Relaxed surfaces of Cu4TeAs7O24 (C2)

Miller indices refer to the conventional cell with roughly a = 9.8 Å, b = 16.5 Å, c = 4.5 Å, beta = 94.5°. A slab's termination, or an adsorbate's site, needn't be the most stable one. Unless it was free, the lattice is the bulk crystal's, which may come from another functional.

A (001) slab (14 As, 8 Cu, 48 O and 2 Te atoms, net moment 6 μB), relaxed in RPBE with the first 28 atoms held:
72
Lattice="9.7983 0 0 -4.538 8.6841 0 0 0 23.8672" pbc="T T F"
O 0.982 1.641 10.556
O 5.813 1.659 10.609
O 3.418 2.747 10.58
O -1.405 2.797 10.591
O 0.849 4.337 10.575
O 5.72 4.327 10.553
O 3.621 5.932 10.588
O -1.287 5.971 10.576
O 1.172 7.057 10.566
O 6.079 7.068 10.571
O 3.467 8.59 10.625
O -1.459 8.656 10.576
Cu 2.435 4.033 11.934
Cu 7.351 4.134 11.921
Cu 0.084 8.313 11.947
Cu 5.149 8.324 11.934
O 8.672 1.008 13.242
O 3.696 0.985 13.314
O 1.301 2.103 13.279
O 6.103 2.139 13.258
O -0.831 3.752 13.301
O 4.03 3.758 13.287
O 1.431 5.298 13.292
O 6.333 5.343 13.291
O -1.007 6.434 13.291
O 3.882 6.429 13.311
O 1.752 8.009 13.277
O -3.106 8.082 13.296
Cu 2.577 4.304 7.958
Cu 0.209 8.646 8.03
O -0.773 1.664 8.442
O 1.645 2.639 8.4
O 6.431 2.715 8.408
O -0.645 6.951 8.403
O 1.917 0.001 8.473
O 4.03 1.692 8.481
O -0.369 4.346 8.489
O 4.439 4.362 8.466
O 1.768 5.977 8.47
O 6.664 5.984 8.49
O 4.211 7.021 8.468
O 2.138 8.609 8.461
As 2.481 1.392 9.542
Te 7.429 1.464 9.494
As 0.148 2.919 9.482
As 0.204 5.743 9.543
As 5.155 5.832 9.488
As -2.201 7.206 9.478
As 4.983 2.946 9.555
As 2.765 7.148 9.559
Te 7.016 0.816 14.323
As -0.156 2.387 14.325
As 4.728 5.157 14.32
As -2.493 6.653 14.325
As 2.172 0.843 14.382
As 4.55 2.278 14.38
As -0.09 5.198 14.386
As 2.361 6.486 14.388
O 0.611 1.108 15.443
O 3.064 2.091 15.383
O 8.047 2.154 15.408
O 0.414 3.748 15.38
O 5.282 3.704 15.384
O 3.29 5.348 15.433
O 5.758 6.34 15.418
O 0.85 6.433 15.367
O 3.112 8.011 15.447
O -1.954 8.056 15.402
O 5.482 1.081 15.466
O -1.61 5.434 15.461
Cu 5.053 8.074 15.848
Cu 7.147 3.835 15.863

A (001) slab with O added as an adsorbate (14 As, 8 Cu, 49 O and 2 Te atoms, net moment 5.9 μB), relaxed in RPBE with the first 38 atoms held:
73
Lattice="9.7983 0 0 -4.538 8.6841 0 0 0 23.8672" pbc="T T F"
Cu 7.147 3.835 6.755
Cu 5.053 8.074 6.769
O 0.611 1.108 7.174
O 5.482 1.081 7.152
O 3.064 2.091 7.235
O 8.047 2.154 7.21
O 0.414 3.748 7.237
O 5.282 3.704 7.233
O 3.29 5.348 7.184
O -1.61 5.434 7.156
O 5.758 6.34 7.199
O 3.112 8.011 7.17
O -1.954 8.056 7.216
O 0.85 6.433 7.25
As 2.172 0.843 8.236
As 4.55 2.278 8.238
As -0.09 5.198 8.232
As 2.361 6.486 8.229
Te 7.016 0.816 8.294
As -0.156 2.387 8.292
As 4.728 5.157 8.298
As -2.493 6.653 8.292
O 3.696 0.985 9.303
O 1.301 2.103 9.338
O -0.831 3.752 9.316
O 4.03 3.758 9.33
O 1.431 5.298 9.325
O 6.333 5.343 9.326
O -1.007 6.434 9.326
O 3.882 6.429 9.306
O 1.752 8.009 9.341
O -3.106 8.082 9.321
O 8.672 1.008 9.375
O 6.103 2.139 9.359
Cu 2.435 4.033 10.684
Cu 7.351 4.134 10.697
Cu 0.084 8.313 10.671
Cu 5.149 8.324 10.684
O 0.978 1.671 12.037
O 3.405 2.748 12.039
O 6.048 7.075 12.003
O -1.423 8.62 11.995
O 3.49 8.682 12.031
O 5.832 1.695 12.062
O -1.423 2.936 12.091
O 5.678 4.348 12.102
O -1.294 5.944 12.148
O 3.592 5.982 12.053
O 1.147 7.172 12.064
O 0.869 4.385 12.166
As 2.522 1.37 13.027
As 0.21 2.892 13.118
As 4.938 2.97 13.114
As 5.123 5.831 13.134
As 0.253 5.928 13.082
As -2.251 7.226 13.138
As 2.82 7.254 13.083
Te 7.425 1.555 13.172
O 1.833 0.029 14.065
O 4.03 1.621 14.114
O 6.637 5.996 14.128
O 6.773 0.01 14.219
O -0.753 1.731 14.199
O 1.704 2.629 14.173
O 4.313 4.364 14.166
O 1.782 6.135 14.157
O -0.685 7.061 14.23
O 4.247 7.058 14.165
O 6.401 2.777 14.268
O -0.274 4.417 14.411
Cu 0.321 8.654 14.72
Cu 2.406 4.365 14.825
O 0.55 4.401 15.541

A (001) slab with O added as an adsorbate (14 As, 8 Cu, 49 O and 2 Te atoms, net moment 6 μB), relaxed in RPBE with the first 38 atoms held:
73
Lattice="9.7983 0 0 -4.538 8.6841 0 0 0 23.8672" pbc="T T F"
Cu 2.577 4.304 6.708
Cu 0.209 8.646 6.78
O 1.645 2.639 7.15
O 1.917 0.001 7.223
O -0.773 1.664 7.192
O 4.03 1.692 7.231
O 6.431 2.715 7.158
O -0.369 4.346 7.239
O 4.439 4.362 7.216
O 1.768 5.977 7.22
O 6.664 5.984 7.24
O -0.645 6.951 7.153
O 4.211 7.021 7.218
O 2.138 8.609 7.211
Te 7.429 1.464 8.244
As 0.148 2.919 8.232
As 5.155 5.832 8.238
As -2.201 7.206 8.228
As 2.481 1.392 8.292
As 4.983 2.946 8.305
As 0.204 5.743 8.293
As 2.765 7.148 8.309
O 0.982 1.641 9.306
O 3.418 2.747 9.33
O -1.405 2.797 9.341
O 0.849 4.337 9.325
O 5.72 4.327 9.303
O 3.621 5.932 9.338
O -1.287 5.971 9.326
O 1.172 7.057 9.316
O 6.079 7.068 9.321
O -1.459 8.656 9.326
O 5.813 1.659 9.359
O 3.467 8.59 9.375
Cu 2.435 4.033 10.684
Cu 7.351 4.134 10.671
Cu 0.084 8.313 10.697
Cu 5.149 8.324 10.684
O 3.641 0.899 12.044
O 3.953 3.715 12.014
O -0.885 3.765 12.028
O 1.47 5.284 11.989
O -1.008 6.412 12.029
O 8.609 1.01 12.098
O 1.212 2.018 12.079
O 6.014 2.117 12.052
O -3.244 8.03 12.11
O 1.751 8.013 12.055
O 6.286 5.32 12.241
O 3.925 6.469 12.175
As 2.077 0.792 13.15
As 4.467 2.189 13.127
As -0.245 2.356 13.116
As 4.608 5.039 13.091
As -0.08 5.139 13.085
As 2.328 6.511 13.142
As -2.433 6.637 13.079
Te 6.955 0.831 13.156
O 2.983 2.04 14.123
O 5.163 3.62 14.132
O 0.415 3.715 14.106
O 0.806 6.396 14.081
O 0.532 1.047 14.244
O 7.945 2.241 14.207
O 3.199 5.311 14.196
O -1.585 5.391 14.177
O -1.946 8.024 14.152
O 5.387 1.03 14.254
O 3.023 8.013 14.27
O 5.717 6.277 14.571
Cu 4.937 8.069 14.79
Cu 7.015 3.946 14.862
O 6.147 5.512 15.678

A (001) slab with O added as an adsorbate (14 As, 8 Cu, 49 O and 2 Te atoms, net moment 5.9 μB), relaxed in RPBE with the first 38 atoms held:
73
Lattice="9.7983 0 0 -4.538 8.6841 0 0 0 23.8672" pbc="T T F"
Cu 2.577 4.304 6.708
Cu 0.209 8.646 6.78
O 1.645 2.639 7.15
O 1.917 0.001 7.223
O -0.773 1.664 7.192
O 4.03 1.692 7.231
O 6.431 2.715 7.158
O -0.369 4.346 7.239
O 4.439 4.362 7.216
O 1.768 5.977 7.22
O 6.664 5.984 7.24
O -0.645 6.951 7.153
O 4.211 7.021 7.218
O 2.138 8.609 7.211
Te 7.429 1.464 8.244
As 0.148 2.919 8.232
As 5.155 5.832 8.238
As -2.201 7.206 8.228
As 2.481 1.392 8.292
As 4.983 2.946 8.305
As 0.204 5.743 8.293
As 2.765 7.148 8.309
O 0.982 1.641 9.306
O 3.418 2.747 9.33
O -1.405 2.797 9.341
O 0.849 4.337 9.325
O 5.72 4.327 9.303
O 3.621 5.932 9.338
O -1.287 5.971 9.326
O 1.172 7.057 9.316
O 6.079 7.068 9.321
O -1.459 8.656 9.326
O 5.813 1.659 9.359
O 3.467 8.59 9.375
Cu 2.435 4.033 10.684
Cu 7.351 4.134 10.671
Cu 0.084 8.313 10.697
Cu 5.149 8.324 10.684
O 8.648 1.016 12.027
O 1.262 2.075 12.018
O -0.897 3.796 12.023
O 1.445 5.29 12.007
O 3.69 0.86 12.107
O 6.062 2.103 12.073
O 3.986 3.692 12.05
O 6.336 5.25 12.053
O 3.891 6.401 12.087
O -1.016 6.469 12.144
O 1.773 7.991 12.072
O -3.156 8.043 12.165
As -0.23 2.384 13.045
Te 7.015 0.787 13.148
As 2.1 0.885 13.105
As 4.665 5.083 13.095
As -0.083 5.183 13.138
As -2.573 6.499 13.073
As 2.361 6.476 13.136
As 4.536 2.217 13.161
O 3.028 2.064 14.136
O 0.418 3.719 14.084
O 0.85 6.407 14.124
O 0.558 1.108 14.159
O 8.026 2.171 14.182
O 5.218 3.652 14.167
O 3.24 5.31 14.194
O -1.624 5.365 14.234
O 5.711 6.253 14.161
O 3.167 7.996 14.237
O 5.461 1.031 14.273
O -2.01 8.003 14.4
Cu 7.091 3.822 14.688
Cu 5.123 8.042 14.834
O -2.822 8.022 15.532

A (001) slab with O2H added as an adsorbate (14 As, 8 Cu, 1 H, 50 O and 2 Te atoms, net moment 7 μB), relaxed in RPBE with the first 38 atoms held:
75
Lattice="9.7983 0 0 -4.538 8.6841 0 0 0 23.8672" pbc="T T F"
Cu 2.577 4.304 6.708
Cu 0.209 8.646 6.78
O 1.645 2.639 7.15
O 1.917 0.001 7.223
O -0.773 1.664 7.192
O 4.03 1.692 7.231
O 6.431 2.715 7.158
O -0.369 4.346 7.239
O 4.439 4.362 7.216
O 1.768 5.977 7.22
O 6.664 5.984 7.24
O -0.645 6.951 7.153
O 4.211 7.021 7.218
O 2.138 8.609 7.211
Te 7.429 1.464 8.244
As 0.148 2.919 8.232
As 5.155 5.832 8.238
As -2.201 7.206 8.228
As 2.481 1.392 8.292
As 4.983 2.946 8.305
As 0.204 5.743 8.293
As 2.765 7.148 8.309
O 0.982 1.641 9.306
O 3.418 2.747 9.33
O -1.405 2.797 9.341
O 0.849 4.337 9.325
O 5.72 4.327 9.303
O 3.621 5.932 9.338
O -1.287 5.971 9.326
O 1.172 7.057 9.316
O 6.079 7.068 9.321
O -1.459 8.656 9.326
O 5.813 1.659 9.359
O 3.467 8.59 9.375
Cu 2.435 4.033 10.684
Cu 7.351 4.134 10.671
Cu 0.084 8.313 10.697
Cu 5.149 8.324 10.684
O 3.71 0.933 12.02
O 8.675 0.945 12.019
O 6.096 2.124 12.012
O -0.861 3.736 12.041
O 4.029 3.73 12.036
O 1.45 5.219 12.017
O 6.339 5.315 12.037
O -1.008 6.411 12.046
O 1.719 7.97 12.017
O -3.171 8.081 12.026
O 1.281 2.074 12.075
O 3.874 6.422 12.08
As 2.169 0.803 13.119
Te 6.983 0.767 13.072
As -0.205 2.307 13.073
As 4.553 2.258 13.102
As 4.741 5.137 13.076
As -0.139 5.162 13.086
As 2.349 6.427 13.133
As -2.528 6.628 13.059
O 3.071 2.064 14.105
O 8.028 2.094 14.136
O 0.368 3.704 14.148
O 5.347 3.704 14.109
O 0.825 6.351 14.097
O 5.734 6.362 14.145
O -1.931 8.019 14.107
O 0.616 1.068 14.212
O 5.46 1.062 14.214
O 3.287 5.297 14.181
O -1.673 5.365 14.152
O 3.038 7.954 14.208
Cu 4.969 8.065 14.625
Cu 7.11 3.776 14.976
H -0.016 3.731 15.572
O -0.336 3.74 16.596
O -1.673 3.752 16.603

A (001) slab with O2H added as an adsorbate (14 As, 8 Cu, 1 H, 50 O and 2 Te atoms, net moment 5 μB), relaxed in RPBE with the first 38 atoms held:
75
Lattice="9.7983 0 0 -4.538 8.6841 0 0 0 23.8672" pbc="T T F"
Cu 7.147 3.835 6.755
Cu 5.053 8.074 6.769
O 0.611 1.108 7.174
O 5.482 1.081 7.152
O 3.064 2.091 7.235
O 8.047 2.154 7.21
O 0.414 3.748 7.237
O 5.282 3.704 7.233
O 3.29 5.348 7.184
O -1.61 5.434 7.156
O 5.758 6.34 7.199
O 3.112 8.011 7.17
O -1.954 8.056 7.216
O 0.85 6.433 7.25
As 2.172 0.843 8.236
As 4.55 2.278 8.238
As -0.09 5.198 8.232
As 2.361 6.486 8.229
Te 7.016 0.816 8.294
As -0.156 2.387 8.292
As 4.728 5.157 8.298
As -2.493 6.653 8.292
O 3.696 0.985 9.303
O 1.301 2.103 9.338
O -0.831 3.752 9.316
O 4.03 3.758 9.33
O 1.431 5.298 9.325
O 6.333 5.343 9.326
O -1.007 6.434 9.326
O 3.882 6.429 9.306
O 1.752 8.009 9.341
O -3.106 8.082 9.321
O 8.672 1.008 9.375
O 6.103 2.139 9.359
Cu 2.435 4.033 10.684
Cu 7.351 4.134 10.697
Cu 0.084 8.313 10.671
Cu 5.149 8.324 10.684
O 5.832 1.674 12.038
O 3.428 2.779 12.032
O -1.415 2.854 12.002
O 0.871 4.344 12.02
O 3.628 5.961 12.029
O 6.068 7.132 12.009
O 3.483 8.634 12.014
O -1.376 8.658 12.027
O 0.999 1.658 12.061
O 5.735 4.366 12.064
O -1.285 5.992 12.085
O 1.151 7.116 12.063
As 2.523 1.433 13.056
Te 7.448 1.51 13.132
As 0.195 2.947 13.094
As 4.993 2.984 13.072
As 0.237 5.797 13.067
As 5.158 5.871 13.107
As 2.776 7.183 13.068
As -2.187 7.25 13.128
O 1.931 0.049 14.114
O 4.054 1.715 14.133
O -0.354 4.374 14.127
O 4.415 4.387 14.134
O -3.138 6.036 14.109
O 1.787 5.983 14.107
O -0.74 1.726 14.164
O 1.698 2.72 14.156
O 6.451 2.766 14.218
O -0.637 6.978 14.23
O 4.222 7.045 14.153
O 2.17 8.647 14.175
Cu 0.241 8.669 14.597
Cu 2.672 4.356 15.013
H 0.004 4.36 15.619
O 0.304 4.369 16.629
O 1.644 4.373 16.644

A (001) slab with O2H added as an adsorbate (14 As, 8 Cu, 1 H, 50 O and 2 Te atoms, net moment 7 μB), relaxed in RPBE with the first 38 atoms held:
75
Lattice="9.7983 0 0 -4.538 8.6841 0 0 0 23.8672" pbc="T T F"
Cu 7.147 3.835 6.755
Cu 5.053 8.074 6.769
O 0.611 1.108 7.174
O 5.482 1.081 7.152
O 3.064 2.091 7.235
O 8.047 2.154 7.21
O 0.414 3.748 7.237
O 5.282 3.704 7.233
O 3.29 5.348 7.184
O -1.61 5.434 7.156
O 5.758 6.34 7.199
O 3.112 8.011 7.17
O -1.954 8.056 7.216
O 0.85 6.433 7.25
As 2.172 0.843 8.236
As 4.55 2.278 8.238
As -0.09 5.198 8.232
As 2.361 6.486 8.229
Te 7.016 0.816 8.294
As -0.156 2.387 8.292
As 4.728 5.157 8.298
As -2.493 6.653 8.292
O 3.696 0.985 9.303
O 1.301 2.103 9.338
O -0.831 3.752 9.316
O 4.03 3.758 9.33
O 1.431 5.298 9.325
O 6.333 5.343 9.326
O -1.007 6.434 9.326
O 3.882 6.429 9.306
O 1.752 8.009 9.341
O -3.106 8.082 9.321
O 8.672 1.008 9.375
O 6.103 2.139 9.359
Cu 2.435 4.033 10.684
Cu 7.351 4.134 10.697
Cu 0.084 8.313 10.671
Cu 5.149 8.324 10.684
O 5.838 1.663 12.033
O -1.412 2.815 11.968
O 3.448 2.807 12.043
O 0.883 4.331 11.983
O 5.779 4.369 12.044
O 3.65 5.938 12.025
O -3.718 7.157 12.007
O 3.485 8.605 12
O -1.353 8.683 12.033
O 1.024 1.667 12.078
O -1.28 6.023 12.06
O 1.164 7.087 12.063
As 2.541 1.468 13.069
Te 7.466 1.48 13.113
As 0.184 2.96 13.095
As 5.033 2.991 13.06
As 0.23 5.761 13.066
As 5.182 5.884 13.093
As 2.771 7.144 13.069
As -2.159 7.271 13.119
O 1.977 0.07 14.128
O -0.727 1.701 14.145
O 4.075 1.749 14.142
O -0.387 4.367 14.072
O 4.502 4.405 14.132
O 1.789 5.921 14.103
O -3.118 6.065 14.101
O 4.227 7.041 14.143
O 6.484 2.746 14.204
O 1.699 2.763 14.168
O -0.617 6.976 14.219
O 2.16 8.62 14.159
Cu 0.224 8.675 14.566
Cu 2.612 4.315 15.043
H 5.054 4.444 16.002
O 3.337 4.398 16.777
O 4.698 4.418 16.935

A (001) slab (14 As, 8 Cu, 48 O and 2 Te atoms, net moment 4.8 μB), relaxed in RPBE with the first 38 atoms held:
72
Lattice="9.7983 0 0 -4.538 8.6841 0 0 0 23.8672" pbc="T T F"
Cu 2.577 4.304 6.708
Cu 0.209 8.646 6.78
O 1.645 2.639 7.15
O 1.917 0.001 7.223
O -0.773 1.664 7.192
O 4.03 1.692 7.231
O 6.431 2.715 7.158
O -0.369 4.346 7.239
O 4.439 4.362 7.216
O 1.768 5.977 7.22
O 6.664 5.984 7.24
O -0.645 6.951 7.153
O 4.211 7.021 7.218
O 2.138 8.609 7.211
Te 7.429 1.464 8.244
As 0.148 2.919 8.232
As 5.155 5.832 8.238
As -2.201 7.206 8.228
As 2.481 1.392 8.292
As 4.983 2.946 8.305
As 0.204 5.743 8.293
As 2.765 7.148 8.309
O 0.982 1.641 9.306
O 3.418 2.747 9.33
O -1.405 2.797 9.341
O 0.849 4.337 9.325
O 5.72 4.327 9.303
O 3.621 5.932 9.338
O -1.287 5.971 9.326
O 1.172 7.057 9.316
O 6.079 7.068 9.321
O -1.459 8.656 9.326
O 5.813 1.659 9.359
O 3.467 8.59 9.375
Cu 2.435 4.033 10.684
Cu 7.351 4.134 10.671
Cu 0.084 8.313 10.697
Cu 5.149 8.324 10.684
O 3.678 0.901 12.03
O 8.646 1.005 12.029
O 1.256 2.053 12.041
O 6.054 2.143 12.035
O 3.982 3.722 12.025
O -0.896 3.78 12.017
O 1.453 5.281 11.977
O 1.75 8.007 12.012
O -3.212 8.054 12.045
O 6.344 5.265 12.081
O -1.022 6.433 12.07
O 3.903 6.438 12.075
As 2.113 0.799 13.108
Te 6.981 0.81 13.097
As 4.501 2.229 13.112
As -0.21 2.371 13.066
As 4.693 5.114 13.077
As -0.101 5.182 13.1
As 2.353 6.479 13.102
As -2.528 6.608 13.084
O 3.017 2.038 14.101
O 0.409 3.733 14.081
O 5.205 3.657 14.146
O 0.84 6.412 14.072
O -2.021 8.024 14.146
O 5.431 1.038 14.217
O 0.562 1.093 14.199
O 7.998 2.182 14.159
O 3.248 5.328 14.163
O -1.607 5.411 14.219
O 5.735 6.28 14.189
O 3.09 7.999 14.197
Cu 7.073 3.872 14.583
Cu 5.047 8.042 14.588

A (001) slab (14 As, 8 Cu, 48 O and 2 Te atoms, net moment 4.8 μB), relaxed in RPBE with the first 38 atoms held:
72
Lattice="9.7983 0 0 -4.538 8.6841 0 0 0 23.8672" pbc="T T F"
Cu 7.147 3.835 6.755
Cu 5.053 8.074 6.769
O 0.611 1.108 7.174
O 5.482 1.081 7.152
O 3.064 2.091 7.235
O 8.047 2.154 7.21
O 0.414 3.748 7.237
O 5.282 3.704 7.233
O 3.29 5.348 7.184
O -1.61 5.434 7.156
O 5.758 6.34 7.199
O 3.112 8.011 7.17
O -1.954 8.056 7.216
O 0.85 6.433 7.25
As 2.172 0.843 8.236
As 4.55 2.278 8.238
As -0.09 5.198 8.232
As 2.361 6.486 8.229
Te 7.016 0.816 8.294
As -0.156 2.387 8.292
As 4.728 5.157 8.298
As -2.493 6.653 8.292
O 3.696 0.985 9.303
O 1.301 2.103 9.338
O -0.831 3.752 9.316
O 4.03 3.758 9.33
O 1.431 5.298 9.325
O 6.333 5.343 9.326
O -1.007 6.434 9.326
O 3.882 6.429 9.306
O 1.752 8.009 9.341
O -3.106 8.082 9.321
O 8.672 1.008 9.375
O 6.103 2.139 9.359
Cu 2.435 4.033 10.684
Cu 7.351 4.134 10.697
Cu 0.084 8.313 10.671
Cu 5.149 8.324 10.684
O 5.82 1.667 12.029
O -1.417 2.828 11.97
O 0.911 4.328 12.015
O 5.764 4.369 12.045
O 3.642 5.943 12.04
O -3.717 7.148 12.002
O 3.477 8.618 11.992
O -1.358 8.677 12.03
O 1.011 1.662 12.076
O 3.424 2.814 12.064
O -1.271 6.013 12.058
O 1.167 7.088 12.069
As 2.524 1.444 13.073
Te 7.448 1.494 13.108
As 0.175 2.947 13.109
As 5.023 2.997 13.067
As 0.232 5.766 13.07
As 5.186 5.888 13.107
As 2.782 7.173 13.066
As -2.16 7.258 13.114
O 1.965 0.046 14.123
O -0.751 1.699 14.146
O 4.059 1.75 14.149
O -0.367 4.368 14.087
O 1.797 5.975 14.14
O -3.108 6.053 14.097
O 4.238 7.064 14.14
O 1.655 2.678 14.216
O 6.473 2.756 14.202
O 4.508 4.418 14.151
O -0.614 6.978 14.217
O 2.158 8.636 14.155
Cu 0.223 8.681 14.579
Cu 2.645 4.313 14.653
